Relaxed surfaces of La5Ba2SrGa10Ir2 (R-3m)

Miller indices refer to the conventional cell with roughly a = 4.3 Å, c = 101.9 Å. A slab's termination, or an adsorbate's site, needn't be the most stable one. Unless it was free, the lattice is the bulk crystal's, which may come from another functional.

A (0001) slab (2 Ba, 10 Ga, 2 Ir, 5 La and 1 Sr atoms), relaxed in r2SCAN+rVV10 with the first 15 atoms held:
20
Lattice="4.3066 0 0 -2.1533 3.7297 0 0 0 46.4551" pbc="T T F"
Ga 0 0 14.169
Ga 0 2.486 14.444
La 2.153 1.243 16.595
Ga 0 2.486 18.615
Ir 0 0 18.659
La 2.153 1.243 20.636
Ga 0 2.486 22.909
Ga 0 0 23.131
La 2.153 1.243 25.212
Ga 0 2.486 27.293
Ga 0 0 27.516
La 2.153 1.243 29.789
Ga 0 0 31.81
Ir 0 2.486 31.766
La 2.153 1.243 33.829
Sr 0 0 7.921
Ba 2.153 1.243 11.862
Ga 0 0 35.924
Ga 0 2.486 36.315
Ba 2.153 1.243 38.487

A (11-20) slab (10 Ba, 50 Ga, 10 Ir, 25 La and 5 Sr atoms), relaxed in r2SCAN+rVV10 with the first 20 atoms held:
100
Lattice="7.4593 0 0 2.4864 34.6245 0 0 0 24.4133" pbc="T T F"
La 0 0 12.207
Ga 4.973 2.081 12.207
Ga 2.486 2.304 12.207
La 7.459 4.576 12.207
Ga 2.486 6.598 12.207
Ir 4.973 6.554 12.207
La 7.459 8.617 12.207
Ga 2.486 10.768 12.207
Ga 4.973 11.043 12.207
Ba 7.459 13.343 12.207
Sr 4.973 17.312 12.207
Ba 2.486 21.282 12.207
Ga 4.973 23.581 12.207
Ga 7.459 23.856 12.207
La 2.486 26.008 12.207
Ga 7.459 28.027 12.207
Ir 4.973 28.071 12.207
La 2.486 30.048 12.207
Ga 7.459 32.321 12.207
Ga 4.973 32.543 12.207
Ba 7.619 12.569 7.355
Ba 2.327 22.056 7.355
Ga 2.41 9.994 7.734
Ga 7.536 24.63 7.734
Ga 4.987 2.193 7.846
Ga 2.521 7.155 7.786
La 6.963 8.47 7.795
Ga 4.781 10.859 7.774
Ga 5.165 23.766 7.774
La 2.982 26.154 7.795
Ga 7.425 27.469 7.786
Ga 4.959 32.432 7.846
La 0 0 7.946
Ga 2.5 2.209 7.92
Ga 7.446 32.416 7.92
La 7.487 4.569 8.049
Sr 4.973 17.312 8.028
La 2.458 30.055 8.049
Ir 4.977 6.578 8.113
Ir 4.969 28.046 8.113
La 3.669 4.615 9.914
Ir 1.302 6.502 9.893
Ba 3.76 13.225 9.894
Ba 6.185 21.399 9.894
Ir 8.644 28.122 9.893
La 6.277 30.009 9.914
Ga 6.21 10.721 9.99
Ga 1.263 10.901 9.986
Ga 8.682 23.723 9.986
Ga 3.736 23.904 9.99
La 3.73 0 10.081
Ga 1.237 2.111 10.065
Ga 6.199 2.3 10.065
Ga 6.3 6.505 10.138
Sr 1.243 17.312 10.05
Ga 3.646 28.119 10.138
Ga 3.747 32.325 10.065
Ga 8.709 32.514 10.065
La 3.876 8.573 10.216
La 6.07 26.052 10.216
La 3.876 8.573 14.198
La 6.07 26.052 14.198
La 3.73 0 14.333
Ga 1.237 2.111 14.348
Ga 6.199 2.3 14.348
Ga 6.3 6.505 14.275
Ga 3.646 28.119 14.275
Ga 3.747 32.325 14.348
Ga 8.709 32.514 14.348
Ga 6.21 10.721 14.423
Ga 1.263 10.901 14.427
Sr 1.243 17.312 14.363
Ga 8.682 23.723 14.427
Ga 3.736 23.904 14.423
La 3.669 4.615 14.499
Ir 1.302 6.502 14.52
Ba 3.76 13.225 14.52
Ba 6.185 21.399 14.52
Ir 8.644 28.122 14.52
La 6.277 30.009 14.499
Ir 4.977 6.578 16.3
Ir 4.969 28.046 16.3
La 7.487 4.569 16.364
Sr 4.973 17.312 16.385
La 2.458 30.055 16.364
La 0 0 16.467
Ga 2.5 2.209 16.493
Ga 7.446 32.416 16.493
Ga 4.987 2.193 16.567
Ga 2.521 7.155 16.627
La 6.963 8.47 16.618
Ga 4.781 10.859 16.639
Ga 5.165 23.766 16.639
La 2.982 26.154 16.618
Ga 7.425 27.469 16.627
Ga 4.959 32.432 16.567
Ga 2.41 9.994 16.679
Ga 7.536 24.63 16.679
Ba 7.619 12.569 17.059
Ba 2.327 22.056 17.059

A (0 1 -1 11) slab (6 Ba, 30 Ga, 6 Ir, 15 La and 3 Sr atoms), relaxed in r2SCAN+rVV10 with the first 23 atoms held:
60
Lattice="4.3066 0 0 2.1533 37.2273 0 0 0 26.0957" pbc="T T F"
Ga 4.307 28.808 11.258
La 4.307 35.857 11.369
Ga 2.153 5.68 11.48
La 2.153 26.473 11.672
Ga 2.153 33.465 11.761
Ga 4.307 23.759 11.937
Ir 4.307 5.182 12.62
Ba 4.307 12.41 12.802
Ga 4.307 32.801 12.835
Ga 2.153 9.559 13.012
La 2.153 2.886 13.05
Sr 2.153 16.559 13.103
Ga 2.153 23.558 13.195
La 2.153 30.231 13.157
Ga 4.307 0.316 13.371
Ba 4.307 20.707 13.405
Ir 4.307 27.935 13.587
Ga 4.307 9.358 14.269
Ga 4.307 36.88 14.446
La 2.153 6.644 14.534
Ga 2.153 27.437 14.727
La 2.153 34.487 14.838
Ga 4.307 4.31 14.949
Ga 4.305 6.868 8.038
La 2.153 37.136 8.076
La 4.306 27.967 8.343
Ga 4.307 34.956 8.316
Ga 2.153 25.73 8.552
Ba 2.153 13.54 8.901
Ir 2.152 6.426 9.157
Ga 2.153 34.196 9.358
Ga 2.153 1.548 9.718
La 4.307 4.196 9.708
Ga 4.306 11.225 9.68
Ba 2.152 22.353 9.737
Ga 4.306 24.988 9.665
Sr 4.307 17.869 9.758
La 4.306 31.664 9.834
Ir 2.153 29.243 10.04
Ga 2.153 10.631 10.734
Ga 4.307 1.095 11.005
La 4.306 8.03 11.016
La 4.307 25.086 15.149
Ga 4.307 32.068 15.25
Ga 2.153 22.501 15.482
Ir 2.154 3.92 16.192
Ga 2.153 31.276 16.17
La 4.305 1.586 16.412
Ga 4.307 8.144 16.534
Ba 2.154 10.781 16.463
Sr 4.306 15.268 16.454
Ga 4.307 21.905 16.532
La 4.306 28.869 16.561
Ga 4.305 36.432 16.932
Ir 2.153 26.59 17.031
Ba 2.154 19.596 17.327
Ga 2.153 7.423 17.656
Ga 2.151 35.689 17.721
La 4.307 5.208 17.88
Ga 4.307 26.129 18.157

A (10-11) slab (6 Ba, 30 Ga, 6 Ir, 15 La and 3 Sr atoms), relaxed in r2SCAN+rVV10 with the first 23 atoms held:
60
Lattice="4.3066 0 0 -2.1533 34.6468 0 0 0 26.8176" pbc="T T F"
La 2.153 8.745 11.318
La 2.153 4.707 11.463
La 2.153 0.134 11.627
La 0 30.207 11.791
La 0 26.169 11.936
Ba 0 21.446 12.106
Ga 0 10.94 12.483
Ga 0 6.772 12.633
Ga 0 2.481 12.787
Ga 2.153 32.745 12.944
Ir 2.153 28.276 13.105
Ga 2.153 23.789 13.266
Sr 2.153 17.524 13.491
Ga 2.153 11.259 13.716
Ir 2.153 6.772 13.877
Ga 2.153 2.303 14.037
Ga 0 32.568 14.195
Ga 0 28.276 14.349
Ga 0 24.108 14.499
Ba 0 13.602 14.876
La 0 8.879 15.045
La 0 4.841 15.19
La 0 0.268 15.355
Ga 2.153 9.238 7.85
La 0 0.013 8.088
Ba 2.153 21.55 8.28
La 2.153 30.037 8.307
La 2.153 26.122 8.43
Ga 2.153 6.776 8.858
Ga 2.153 1.97 9.012
Ga 0 9.503 9.066
Ga 0 32.55 9.073
Ir 0 28.136 9.176
Ga 0 23.816 9.393
Sr 0 17.286 9.857
Ir 0 7.038 10.115
Ba 2.153 12.284 10.231
Ga 0 2.227 10.3
Ga 2.153 32.396 10.473
Ga 2.153 28.128 10.634
Ga 2.153 23.939 10.768
La 2.153 26.33 15.208
La 2.153 30.343 15.302
Ga 2.153 11.097 16.217
Ga 2.153 6.898 16.343
Ga 2.153 2.644 16.525
Ba 2.153 22.43 16.585
Ga 0 32.927 16.736
Ir 0 27.504 16.85
Sr 0 17.666 17.11
Ga 0 24.971 17.318
Ga 0 11.232 17.597
Ga 2.153 32.251 17.624
Ir 0 6.893 17.745
Ga 2.153 28.443 17.702
Ga 0 2.942 17.781
Ga 2.153 25.935 18.379
La 2.153 8.946 18.543
Ba 2.153 13.471 18.72
La 2.153 5.032 18.774

A (11-26) slab (10 Ba, 50 Ga, 10 Ir, 25 La and 5 Sr atoms), relaxed in r2SCAN+rVV10 with the first 42 atoms held:
100
Lattice="7.4593 0 0 2.4864 34.8913 0 0 0 27.6413" pbc="T T F"
Sr 4.973 15.585 11.684
La 6.216 33.031 11.684
Ga 1.243 0.205 11.941
Ga 6.216 0.425 11.968
La 3.73 2.681 12.249
Ba 2.486 19.524 12.174
Ir 1.243 4.643 12.493
Ga 6.216 4.687 12.498
Ga 4.973 21.806 12.458
Ga 7.459 22.079 12.491
La 3.73 6.69 12.747
La 2.486 24.214 12.757
Ga 6.216 8.826 13.013
Ga 1.243 9.098 13.047
Ga 7.459 26.218 13.006
Ir 4.973 26.261 13.012
Ba 3.73 11.38 13.331
La 2.486 28.224 13.256
Ga 7.459 30.479 13.536
Ga 4.973 30.7 13.564
Sr 1.243 15.319 13.821
La 2.486 32.765 13.821
Ga 2.486 0.16 14.105
Ga 7.459 34.83 14.078
Ba 6.216 19.258 14.311
La 7.459 2.415 14.386
Ga 2.486 4.421 14.635
Ir 4.973 4.377 14.63
Ga 8.703 21.54 14.594
Ga 3.73 21.813 14.628
La 7.459 6.425 14.884
La 6.216 23.948 14.894
Ga 2.486 8.56 15.15
Ga 3.73 25.952 15.143
Ir 8.703 25.996 15.149
Ga 4.973 8.832 15.184
La 6.216 27.958 15.393
Ba 7.459 11.115 15.468
Ga 3.73 30.213 15.673
Ga 8.703 30.434 15.701
Sr 4.973 15.054 15.957
La 6.216 32.499 15.957
Ba 2.258 21.072 7.406
Ga 5.102 22.645 8.078
Ga 7.467 23.467 8.159
La 2.895 24.956 8.456
Ga 7.322 26.239 8.553
Ir 4.892 26.835 8.925
La 2.451 28.772 9.117
Ga 4.948 31.089 9.2
Ga 7.444 31.171 9.294
Sr 1.282 16.189 9.625
La 2.508 33.283 9.582
Ga 4.99 0.501 9.734
Ba 6.138 19.998 9.821
Ga 2.505 0.742 9.868
La 7.347 2.89 10.235
Ga 2.442 5.067 10.342
Ga 8.645 22.26 10.266
Ga 3.706 22.415 10.301
Ir 4.935 4.902 10.514
La 7.128 6.941 10.603
Ga 2.41 8.765 10.744
Ba 7.568 11.252 10.674
Ir 8.627 26.565 10.685
La 6.035 24.512 10.849
Ga 4.823 9.314 10.887
Ga 3.638 26.602 10.978
La 6.27 28.479 10.954
Ga 3.746 30.748 11.415
Ga 8.708 30.925 11.435
Ga 3.724 34.605 16.207
Ga 8.687 34.782 16.227
La 3.676 2.16 16.687
Ga 6.308 4.037 16.663
La 3.91 6.126 16.792
Ga 5.123 21.325 16.754
Ga 7.536 21.873 16.897
Ir 1.319 4.074 16.957
Ba 2.378 19.386 16.967
La 2.818 23.698 17.039
Ir 5.011 25.737 17.128
Ga 6.24 8.224 17.34
Ga 7.504 25.571 17.299
Ga 1.301 8.379 17.375
La 2.599 27.749 17.406
Ba 3.808 10.641 17.821
Ga 7.441 29.897 17.773
Ga 4.956 30.137 17.907
Sr 1.204 14.45 18.016
La 2.465 32.247 18.059
Ga 4.988 34.359 18.347
Ga 7.484 34.441 18.442
La 7.495 1.867 18.524
Ir 5.054 3.804 18.716
Ga 2.624 4.4 19.088
La 7.051 5.682 19.185
Ga 2.479 7.172 19.482
Ga 4.843 7.994 19.564
Ba 7.687 9.567 20.235

A (1 0 -1 10) slab (6 Ba, 30 Ga, 6 Ir, 15 La and 3 Sr atoms), relaxed in r2SCAN+rVV10 with the first 23 atoms held:
60
Lattice="4.3066 0 0 0 36.7888 0 0 0 26.1759" pbc="T T F"
Ga 2.153 14.212 11.255
La 2.153 21.138 11.41
Ga 2.153 28.244 11.501
Ga 0 23.907 11.737
La 0 31.013 11.827
Ga 0 1.151 11.982
Ga 0 14.89 12.333
Ga 2.153 33.335 12.314
Ba 2.153 3.735 12.375
La 2.153 17.335 12.776
Ga 2.153 24.118 12.982
Ir 0 19.697 13.248
Sr 2.153 8.311 13.374
La 0 26.706 13.374
Ir 0 33.714 13.499
Ga 2.153 29.294 13.766
La 2.153 36.076 13.972
Ga 0 1.732 14.415
Ba 2.153 12.887 14.373
Ga 2.153 20.076 14.433
Ga 0 15.472 14.766
La 0 22.398 14.92
Ga 0 29.505 15.011
Ga 0 27.679 7.833
La 0 19.923 8.08
Ga 2.153 22.232 8.341
Ga 2.153 34.684 8.337
Ba 0 0.724 8.363
La 2.153 29.85 8.601
Ga 0 32.358 8.701
Ga 2.153 13.864 8.761
La 0 16.168 9.312
Ga 0 22.905 9.429
Ir 2.153 18.507 9.645
La 2.153 25.448 9.844
Ir 2.153 32.64 9.833
Sr 0 7.083 9.958
Ba 0 11.71 10.298
Ga 0 27.928 10.322
Ga 2.153 0.577 10.834
La 0 34.842 10.789
Ga 0 18.793 10.936
Ga 2.153 25.107 15.298
La 2.153 32.213 15.336
Ga 2.153 2.326 15.552
Ga 2.153 16.05 15.893
Ga 0 34.459 15.891
La 0 18.538 15.958
Ga 0 25.729 16.411
Ba 0 4.892 16.486
Ir 2.153 35.32 16.703
Sr 0 9.532 16.798
Ir 2.153 20.562 16.886
La 2.153 27.96 16.93
Ga 0 30.388 17.317
La 0 0.396 17.375
Ga 2.153 2.786 18.005
Ga 0 21.016 17.99
Ba 0 15.777 18.346
Ga 2.153 18.653 18.453

A (11-29) slab (10 Ba, 50 Ga, 10 Ir, 25 La and 5 Sr atoms), relaxed in r2SCAN+rVV10 with the first 37 atoms held:
100
Lattice="7.4593 0 0 -1.2432 35.222 0 0 0 26.081" pbc="T T F"
La 2.486 25.566 11.09
La 0 3.709 11.393
Ga 0 27.551 11.46
Ir 4.973 27.595 11.468
Sr 1.243 16.624 11.612
Ga 2.486 5.696 11.763
Ir 4.973 5.653 11.755
La 2.486 29.538 11.831
La 0 7.681 12.134
Ga 0 31.773 12.248
Ba 6.216 20.526 12.34
Ga 4.973 31.991 12.288
Ga 2.486 9.796 12.528
Ga 4.973 10.066 12.579
La 2.486 34.037 12.67
Ga 1.243 22.786 12.761
Ga 3.73 23.056 12.812
Ba 0 12.327 13
Ga 1.243 0.861 13.052
Ga 6.216 1.08 13.092
La 6.216 25.172 13.206
La 3.73 3.314 13.509
Ir 1.243 27.2 13.585
Ga 3.73 27.157 13.577
Sr 4.973 16.229 13.728
Ir 1.243 5.258 13.872
Ga 6.216 5.301 13.88
La 6.216 29.143 13.947
La 3.73 7.286 14.25
Ga 3.73 31.378 14.364
Ga 1.243 31.596 14.405
Ba 2.486 20.131 14.456
Ga 6.216 9.401 14.645
Ga 1.243 9.671 14.695
La 6.216 33.642 14.787
Ga 4.973 22.391 14.878
Ga 0 22.661 14.929
Ba 6.112 22.252 7.682
Ga -0.001 33.805 7.939
Ba 0.096 12.275 7.978
Ga 5.106 10.009 8.138
La 0.274 8.033 8.268
Ga 2.682 10.234 8.257
Ga 1.555 23.713 8.378
Ga 3.919 24.677 8.449
Ga 5.361 32.606 8.357
La 2.702 35.001 8.489
Ga 1.139 1.412 8.599
Ga 6.109 2.4 8.805
La -0.572 26.134 8.788
La 3.193 3.994 9.141
Ga 3.909 27.491 9.158
Ga 5.981 5.417 9.312
Sr 5.079 17.111 9.535
Ir 1.419 27.911 9.546
Ir 0.965 5.999 9.769
La 6.171 29.856 9.883
Ba 2.476 21.035 10.078
Ga 3.66 32.321 10.109
Ga 1.111 32.607 10.082
La 3.903 7.848 10.21
Ga 6.277 10.131 10.396
Ga 1.324 10.35 10.411
Ba 3.865 12.596 10.576
Ga 4.994 23.298 10.577
Ga 0.066 23.531 10.606
La 6.105 34.563 10.76
Ga 4.922 1.403 10.944
Ga 2.421 1.48 10.937
La 2.352 24.844 15.132
Ga 4.961 0.487 15.219
Ga 2.465 0.566 15.201
Ba 3.735 11.866 15.24
La 0.204 2.938 15.316
Ga -0.1 26.8 15.591
Sr 1.177 15.864 15.796
Ir 4.889 26.755 15.901
Ir 4.987 4.587 15.965
Ga 2.546 5.203 16.133
La 2.444 28.667 16.164
Ga 0.012 30.959 16.536
Ga 4.931 30.956 16.522
La 7.065 6.461 16.689
Ga 2.364 8.455 16.783
Ga 4.799 9.078 16.79
La 2.476 33.203 16.822
Ga 1.476 22.082 16.996
Ba 6.058 20.267 17.162
Ga 3.822 22.947 17.267
Ga 6.29 0.726 17.367
Ga -0.014 35.107 17.418
La -0.762 24.463 17.507
Ba 0.054 10.776 17.583
Ir 1.194 26.427 17.614
La 3.212 2.413 17.695
Ir 1.027 4.128 17.732
Sr 4.965 15.391 17.761
Ga 6.13 3.397 17.947
Ga 3.625 25.792 17.851
La 6.102 28.297 17.885

A (11-29) slab (10 Ba, 50 Ga, 10 Ir, 25 La and 5 Sr atoms), relaxed in r2SCAN+rVV10 with the first 47 atoms held:
100
Lattice="7.4593 0 0 -1.2432 35.222 0 0 0 29.1616" pbc="T T F"
Ba 2.486 17.761 12.134
Ga 6.216 7.031 12.322
Ga 1.243 7.301 12.373
La 6.216 31.273 12.464
Ga 4.973 20.022 12.555
Ga 0 20.292 12.606
Ba 3.73 9.562 12.794
Ga 3.73 33.318 12.846
Ga 1.243 33.537 12.886
La 2.486 22.407 13
La 0 0.549 13.303
Ga 0 24.392 13.371
Ir 4.973 24.435 13.379
Sr 1.243 13.464 13.522
Ga 2.486 2.536 13.674
Ir 4.973 2.493 13.666
La 2.486 26.379 13.741
La 0 4.521 14.044
Ga 0 28.613 14.158
Ga 4.973 28.832 14.199
Ba 6.216 17.366 14.25
Ga 2.486 6.636 14.439
Ga 4.973 6.907 14.489
La 2.486 30.878 14.581
Ga 1.243 19.627 14.672
Ga 3.73 19.897 14.723
Ba 0 9.167 14.911
Ga 0 32.924 14.962
Ga 4.973 33.142 15.003
La 6.216 22.012 15.117
La 3.73 0.155 15.42
Ir 1.243 24.04 15.496
Ga 3.73 23.997 15.488
Sr 4.973 13.069 15.639
Ir 1.243 2.098 15.783
Ga 6.216 2.141 15.791
La 6.216 25.984 15.858
La 3.73 4.126 16.161
Ga 3.73 28.218 16.275
Ga 1.243 28.437 16.316
Ba 2.486 16.971 16.367
Ga 6.216 6.242 16.556
Ga 1.243 6.512 16.606
La 6.216 30.483 16.698
Ga 4.973 19.232 16.789
Ga 0 19.502 16.839
Ba 3.73 8.772 17.028
Ba 2.271 19.806 7.384
Ga 5.101 21.202 8.212
Ga 0.006 21.999 8.377
La 2.874 23.456 8.778
Ga -0.149 24.755 8.939
Ir 4.884 25.314 9.337
La 2.475 27.212 9.635
Ba 6.167 18.463 9.79
Ga 4.952 29.473 9.856
Ga -0.01 29.617 9.964
Ga 1.206 20.559 10.377
Ga 3.72 20.782 10.432
La 2.518 31.658 10.382
Ga 0.005 33.683 10.646
Ga 4.98 34.043 10.816
La 6.05 22.84 11.118
Ir 1.174 24.901 11.08
La 3.534 0.885 11.265
Ga 3.647 24.912 11.374
Ga 6.194 2.903 11.522
Sr 5.019 14.074 11.522
La 6.271 26.794 11.471
Ir 1.221 2.872 11.707
La 3.578 4.934 12.021
Ga 3.748 29.023 12.058
Ga 1.25 29.183 12.085
La 2.638 21.595 17.145
Ga 3.722 32.579 17.077
Ga 1.226 32.744 17.105
Ir 4.991 23.657 17.456
Ga 0.019 23.625 17.637
Sr 1.132 12.484 17.654
La 6.161 34.976 17.702
Ga 2.581 1.63 17.788
La 2.675 25.645 17.893
Ir 5.054 1.649 18.101
La 0.18 3.694 18.054
Ga -0.01 27.723 18.345
Ga 4.964 28.064 18.513
Ga 2.507 5.764 18.717
Ga 5.027 5.953 18.767
La 2.459 30.102 18.779
Ga 4.986 32.159 19.195
Ga 0.023 32.284 19.3
Ba 0.097 8.14 19.387
La 2.504 34.565 19.53
Ir 1.335 1.27 19.825
Sr 4.76 11.702 19.829
Ga 6.368 1.817 20.248
La 3.356 3.124 20.395
Ga 6.222 4.612 20.78
Ga 1.134 5.385 20.932
Ba 3.956 6.946 21.703

A (1 1 -2 12) slab (10 Ba, 50 Ga, 10 Ir, 25 La and 5 Sr atoms), relaxed in r2SCAN+rVV10 with the first 40 atoms held:
100
Lattice="7.4593 0 0 2.4864 35.6797 0 0 0 25.8662" pbc="T T F"
La 3.73 2.644 11.112
Sr 4.973 11.602 11.121
La 6.216 20.56 11.131
La 2.486 29.442 11.121
Ga 6.216 4.732 11.631
Ga 3.73 22.52 11.618
Ir 8.703 22.562 11.629
Ga 7.459 31.461 11.623
Ga 1.243 4.999 11.697
Ga 4.973 31.677 11.677
Ba 2.486 15.454 12.079
La 6.216 24.481 12.106
La 2.486 33.883 12.226
Ba 3.73 7.23 12.252
Ga 4.973 17.686 12.634
Ir 4.973 0.122 12.703
Ga 2.486 0.165 12.714
Ga 7.459 17.952 12.701
Ga 3.73 26.687 12.655
Ga 8.703 26.902 12.708
La 7.459 2.124 13.201
Sr 1.243 11.082 13.211
La 2.486 20.04 13.22
La 6.216 28.922 13.211
Ga 2.486 4.212 13.721
Ir 4.973 22.042 13.718
Ga 7.459 22 13.708
Ga 3.73 30.942 13.713
Ga 4.973 4.479 13.787
Ga 8.703 31.157 13.767
Ba 6.216 14.934 14.169
La 2.486 23.961 14.196
Ba 7.459 6.71 14.342
La 6.216 33.363 14.315
Ga 1.243 17.166 14.724
Ga 7.459 26.167 14.744
Ga 3.73 17.432 14.79
Ga 4.973 26.383 14.798
Ir 3.73 35.282 14.793
Ga 8.703 35.324 14.803
Ba 3.692 7.363 7.488
Ba 2.354 17.524 7.523
Ga 2.679 1.288 8.334
Ga 5.238 18.983 8.309
La 5.962 25.31 8.331
La 9.872 34.935 8.278
Ga 7.63 19.892 8.439
Ga 8.564 27.836 8.465
Ga 3.522 27.424 8.612
Ir 5.125 1.075 8.683
La 3.031 21.291 8.876
Sr 1.352 12.135 9.039
La 7.349 3.135 9.097
La 6.204 29.985 9.136
Ga 7.654 22.614 9.254
Ga 2.429 5.253 9.477
Ga 3.764 32.254 9.539
Ga 4.968 5.431 9.563
Ir 5.193 23.159 9.636
Ga 8.688 32.238 9.554
Ba 6.213 16.146 9.813
Ba 7.495 7.635 9.931
La 6.3 34.448 10.077
La 2.371 24.917 10.215
Ir 1.347 0.709 10.348
Ga 8.724 18.357 10.491
Ga 3.797 18.578 10.524
Ga 7.435 27.147 10.582
Ga 4.95 27.453 10.628
Ga 6.315 0.735 10.747
La 3.853 1.706 14.923
La 6.042 19.639 15.072
La 2.549 28.336 15.062
Sr 4.868 10.616 15.25
Ir 8.743 21.428 15.733
Ga 1.284 3.506 15.85
Ga 6.315 3.856 15.925
Ga 7.6 30.249 15.907
Ga 5.045 30.512 15.883
Ga 3.723 21.853 15.962
La 2.649 32.921 16.164
La 6.543 23.292 16.507
Ga 5.216 16.732 16.82
Ga 3.729 25.349 16.808
Ir 4.969 0.146 16.891
Ba 3.648 5.617 16.896
Ba 2.378 14.897 16.886
Ga 5.108 35.186 16.931
Ga 8.722 26.113 17.014
Ga 7.594 17.525 17.068
Sr 1.173 10.065 17.203
La 5.971 27.759 17.343
La 7.444 1.057 17.432
La 3.098 19.113 17.439
Ir 5.272 20.828 17.527
Ga 7.652 20.212 17.646
Ga 3.269 30.172 17.596
Ga 4.943 2.648 17.727
Ga 2.578 2.361 18.009
Ga 8.713 28.81 17.963
